Relaxed surfaces of PrW2Si2C (P4/mmm)

Miller indices refer to the conventional cell with roughly a = 4.2 Å, c = 5.5 Å. A slab's termination, or an adsorbate's site, needn't be the most stable one. Unless it was free, the lattice is the bulk crystal's, which may come from another functional.

A (001) slab (6 C, 6 Pr, 12 Si and 12 W atoms), relaxed in r2SCAN:
36
Lattice="4.2152 0 0 0 8.4305 0 0 0 31.9582" pbc="T T F"
Pr 0 0 8.042
Si 2.108 2.063 8.934
Si 2.108 6.368 8.934
C 0 4.215 10.374
W 0 2.145 10.524
W 2.108 4.215 10.465
W 0 6.285 10.524
C 0 0 10.587
W 2.108 0 10.619
Si 2.108 2.143 12.01
Si 2.108 6.287 12.01
Pr 0 4.215 13.218
Pr 0 0 13.266
Si 2.108 2.121 14.457
Si 2.108 6.309 14.457
C 0 0 15.99
W 2.108 0 15.972
W 0 2.108 15.979
C 0 4.215 15.968
W 2.108 4.215 15.986
W 0 6.323 15.979
Si 2.108 2.094 17.501
Si 2.108 6.336 17.501
Pr 0 0 18.741
Pr 0 4.215 18.692
Si 2.108 2.072 19.948
Si 2.108 6.359 19.948
W 2.108 4.215 21.34
W 0 2.07 21.434
C 0 4.215 21.372
W 0 6.361 21.434
W 2.108 0 21.493
C 0 0 21.585
Si 2.108 2.153 23.024
Si 2.108 6.278 23.024
Pr 0 4.215 23.916

A (001) slab (3 C, 3 Pr, 6 Si and 6 W atoms), relaxed in r2SCAN with the first 8 atoms held:
18
Lattice="4.2152 0 0 0 4.2152 0 0 0 30.7478" pbc="T T F"
Si 2.108 2.108 12.036
Pr 0 0 13.246
Si 2.108 2.108 14.456
C 0 0 15.979
W 2.108 0 15.979
W 0 2.108 15.979
Si 2.108 2.108 17.502
Pr 0 0 18.712
Pr 0 0 8.016
Si 2.108 2.108 8.923
W 2.108 0 10.53
W 0 2.108 10.53
C 0 0 10.551
Si 2.108 2.108 19.931
C 0 0 21.388
W 2.108 0 21.465
W 0 2.108 21.465
Si 2.108 2.108 22.826

A (113) slab (14 C, 14 Pr, 28 Si and 28 W atoms), relaxed in r2SCAN:
84
Lattice="5.9613 0 0 0 20.9605 0 0 0 26.442" pbc="T T F"
C 0 20.705 7.445
Si 0 18.849 7.91
Si 2.981 8.568 7.955
Pr 0 15.896 8.642
W 1.508 0.018 8.686
W 4.454 0.018 8.686
Pr 2.981 5.41 8.659
W 1.504 10.465 8.764
W 4.457 10.465 8.764
Si 2.981 2.099 9.01
Si 0 12.54 8.971
C 0 9.246 9.143
C 2.981 19.682 9.109
Si 0 5.93 9.466
Si 2.981 16.429 9.504
Pr 0 2.813 10.102
W 1.43 8.031 10.11
W 4.532 8.031 10.11
Pr 2.981 13.348 10.11
W 1.554 18.549 10.102
W 4.408 18.549 10.102
Si 0 20.651 10.639
Si 2.981 10.15 10.682
C 2.981 6.777 10.801
C 0 17.248 10.76
Si 2.981 3.436 11.125
Si 0 13.917 11.117
Pr 2.981 0.34 11.748
W 1.498 5.544 11.658
W 4.463 5.544 11.658
Pr 0 10.805 11.736
W 1.477 16.03 11.67
W 4.484 16.03 11.67
Si 0 7.62 12.178
Si 2.981 18.1 12.175
C 0 4.226 12.35
C 2.981 14.717 12.361
Si 0 0.927 12.739
Si 2.981 11.41 12.75
W 1.489 3.012 13.226
W 4.473 3.012 13.226
Pr 2.981 8.245 13.221
W 1.489 13.478 13.216
W 4.473 13.478 13.216
Pr 0 18.725 13.221
Si 2.981 5.08 13.692
Si 0 15.563 13.703
C 2.981 1.773 14.081
C 0 12.264 14.092
Si 0 8.87 14.264
Si 2.981 19.35 14.267
Pr 0 5.685 14.706
Pr 2.981 16.15 14.694
W 1.477 0.46 14.772
W 4.484 0.46 14.772
W 1.498 10.945 14.784
W 4.463 10.945 14.784
Si 0 2.573 15.325
Si 2.981 13.054 15.317
C 2.981 9.713 15.641
C 0 20.203 15.682
Si 2.981 6.34 15.76
Si 0 16.799 15.803
Pr 2.981 3.142 16.332
W 1.43 8.458 16.332
W 4.532 8.458 16.332
Pr 0 13.676 16.34
W 1.554 18.901 16.34
W 4.408 18.901 16.34
Si 2.981 0.061 16.938
Si 0 10.559 16.976
C 0 7.244 17.299
C 2.981 17.769 17.333
Si 2.981 14.391 17.432
Si 0 3.95 17.471
W 1.504 6.024 17.678
W 4.457 6.024 17.678
Pr 0 0.594 17.8
Pr 2.981 11.08 17.783
W 1.508 16.472 17.756
W 4.454 16.472 17.756
Si 2.981 7.921 18.487
Si 0 18.601 18.532
C 0 16.746 18.997

A (103) slab (7 C, 7 Pr, 14 Si and 14 W atoms), relaxed in r2SCAN with the first 18 atoms held:
42
Lattice="4.2152 0 0 0 13.7765 0 0 0 28.6649" pbc="T T F"
C 0 10.992 11.961
W 2.108 10.992 11.961
Si 2.108 13.53 12.523
Pr 0 2.169 12.797
W 0 9.057 12.797
Si 2.108 4.584 13.072
C 0 7.122 13.634
W 2.108 7.122 13.634
Si 2.108 9.661 14.195
W 0 5.188 14.47
Pr 0 12.076 14.47
Si 2.108 0.714 14.745
C 0 3.253 15.306
W 2.108 3.253 15.306
Si 2.108 5.792 15.868
W 0 1.319 16.142
Pr 0 8.207 16.142
Si 2.108 10.622 16.417
Si 2.108 2.304 7.919
Pr 0 0.053 7.979
W 2.108 4.641 8.664
C 0 5.007 8.667
W 0 3.007 9.402
Pr 0 9.961 9.646
Si 2.108 12.273 9.636
C 0 1.078 10.294
W 2.108 1.055 10.347
Si 2.108 3.586 10.864
Pr 0 6.039 11.106
W 0 12.905 11.144
Si 2.108 8.422 11.333
C 0 13.219 17.042
W 2.108 13.225 16.97
Si 2.108 1.973 17.611
Pr 0 4.312 17.741
W 0 11.281 17.77
Si 2.108 6.731 18.092
W 2.108 9.316 18.609
C 0 9.319 18.728
Si 2.108 11.747 19.049
W 0 7.497 19.385
Si 2.108 7.2 20.497
